Relaxed structures: Si0.375Ge0.5625Sn0.0625/Si0.0625Ge0.90625Sn0.03125 on Ge(110)

Each layer is strained to the substrate's lattice, and an alloy is one quasirandom cell.

Bulk Si0.0625Ge0.90625Sn0.03125, strained in its (110) plane (29 Ge, 2 Si and 1 Sn atoms), relaxed in r2SCAN+rVV10:
32
Lattice="7.9903 0 0 0 11.3 0 0 0 8.0196" pbc="T T T"
Ge 4.012 0.025 1.019
Ge 7.972 0.048 1.047
Ge 1.993 4.229 1.006
Ge 5.997 4.206 1.024
Ge 4.016 5.627 1.022
Ge 7.969 5.635 1.017
Ge 5.997 9.889 1.006
Ge 1.992 9.971 1.094
Ge 4.017 1.428 3.012
Si 7.971 1.427 3.013
Ge 1.971 2.798 3.011
Ge 6.022 2.803 3.008
Ge 4.001 7.07 3.011
Ge 7.985 7.071 3.011
Ge 1.998 8.484 3.009
Ge 5.993 8.5 3.034
Ge 1.992 9.97 4.924
Ge 4.037 0.001 4.996
Ge 7.947 0.024 4.969
Ge 1.993 4.228 5.008
Ge 5.997 4.207 4.992
Ge 4.011 5.621 4.992
Ge 7.974 5.628 4.996
Si 5.996 9.891 5.005
Ge 4 1.405 7.013
Ge 7.985 1.405 7.013
Ge 1.997 2.819 7.013
Ge 5.993 2.825 7.017
Ge 4.086 6.99 7.013
Ge 7.901 6.991 7.012
Sn 1.995 8.483 7.019
Ge 5.998 8.498 6.987

A superlattice of the two layers (94 Ge, 28 Si and 6 Sn atoms), relaxed in r2SCAN:
128
Lattice="7.9903 0 0 0 11.3 0 0 0 31.8877" pbc="T T T"
Ge 2.033 4.254 0.932
Si 5.983 9.863 0.949
Si 5.953 4.215 1.026
Si 4.033 5.609 1.02
Ge 7.946 5.565 0.976
Ge 4.011 11.281 0.988
Ge 7.972 11.26 1.021
Si 2.006 9.954 1.127
Ge 5.966 8.357 2.812
Ge 3.982 1.461 2.935
Ge 0.011 7.015 2.943
Ge 0.006 1.469 2.96
Ge 1.995 2.897 2.958
Ge 5.988 2.872 3.013
Si 3.983 6.994 2.952
Ge 2.02 8.439 2.983
Sn 6.009 9.842 4.933
Ge 3.899 11.291 4.851
Ge 0.083 0.091 4.967
Ge 1.976 4.339 4.974
Ge 6.012 4.346 4.996
Si 3.994 5.704 4.957
Si 7.989 5.744 4.983
Ge 1.972 9.837 5.005
Sn 3.992 1.488 6.934
Si 1.921 2.954 6.945
Si 0.008 7.092 6.949
Ge 0.014 1.511 6.967
Si 6.077 2.957 6.964
Ge 3.984 7.07 6.968
Si 6.015 8.399 7.036
Si 1.973 8.462 6.99
Ge 2.013 4.297 8.899
Si 5.983 4.291 8.898
Si 4.01 5.64 8.919
Ge 7.976 5.66 8.894
Si 1.986 9.844 8.905
Si 6.008 9.833 8.899
Ge 0.003 11.259 8.907
Ge 3.998 11.175 8.963
Ge 5.972 8.38 10.797
Ge 0.011 1.446 10.87
Ge 3.984 1.424 10.866
Ge 1.999 2.871 10.88
Ge 5.992 2.87 10.857
Ge 0.008 7.036 10.898
Si 3.988 7.007 10.857
Ge 2.014 8.438 10.855
Ge 3.902 0.018 12.83
Si 3.999 5.693 12.843
Ge 0.084 0.093 12.893
Ge 1.985 4.326 12.892
Ge 6.009 4.322 12.868
Si 7.989 5.712 12.894
Ge 1.979 9.855 12.866
Sn 6.003 9.856 12.919
Si 6.087 2.943 14.836
Ge 3.976 7.069 14.841
Si 1.968 8.453 14.828
Ge 0.025 1.523 14.882
Sn 3.981 1.515 14.912
Si 1.912 2.984 14.891
Si 0.018 7.069 14.854
Si 6.022 8.363 14.985
Ge 6.028 4.277 16.819
Ge 1.969 9.837 16.794
Ge 0.005 0.026 16.857
Ge 1.967 4.264 16.896
Ge 3.988 5.646 16.851
Ge 0.013 5.721 16.858
Ge 6.025 9.837 16.885
Ge 3.995 11.198 16.933
Si 7.975 1.393 18.839
Ge 6.025 2.792 18.782
Ge 1.99 8.469 18.817
Ge 4.015 1.387 18.863
Ge 1.969 2.768 18.853
Ge 4.007 7.068 18.855
Ge 7.982 7.07 18.893
Ge 6.003 8.498 18.931
Ge 1.999 9.973 20.73
Ge 7.944 0.019 20.816
Ge 5.994 4.165 20.809
Ge 4.016 5.6 20.828
Ge 7.973 5.59 20.842
Ge 4.044 0.004 20.869
Ge 1.999 4.2 20.851
Si 5.995 9.888 20.883
Sn 1.995 8.472 22.833
Ge 6 8.48 22.844
Ge 3.998 1.392 22.882
Ge 7.988 1.393 22.863
Ge 1.999 2.806 22.865
Ge 5.992 2.81 22.862
Ge 4.087 6.971 22.855
Ge 7.902 6.969 22.851
Ge 4.012 0.004 24.894
Ge 7.973 0.03 24.913
Ge 1.992 4.219 24.872
Ge 5.998 4.196 24.892
Ge 4.014 5.617 24.896
Ge 7.972 5.624 24.884
Ge 5.998 9.868 24.878
Ge 1.992 9.945 24.955
Ge 4.013 1.418 26.875
Si 7.973 1.413 26.877
Ge 1.968 2.79 26.875
Ge 6.023 2.792 26.886
Ge 7.985 7.05 26.882
Ge 4 7.051 26.897
Ge 1.995 8.467 26.889
Ge 5.994 8.478 26.899
Ge 7.942 0.015 28.835
Ge 1.99 9.949 28.818
Ge 4.039 11.282 28.842
Ge 1.99 4.21 28.879
Ge 5.999 4.188 28.887
Ge 4.011 5.608 28.89
Ge 7.973 5.621 28.877
Si 5.995 9.877 28.851
Ge 5.988 8.515 30.841
Ge 4.006 1.369 30.858
Ge 7.975 1.381 30.891
Ge 2.004 2.778 30.867
Ge 5.98 2.822 30.937
Ge 4.097 6.972 30.926
Ge 7.888 6.996 30.888
Sn 2.001 8.476 30.944
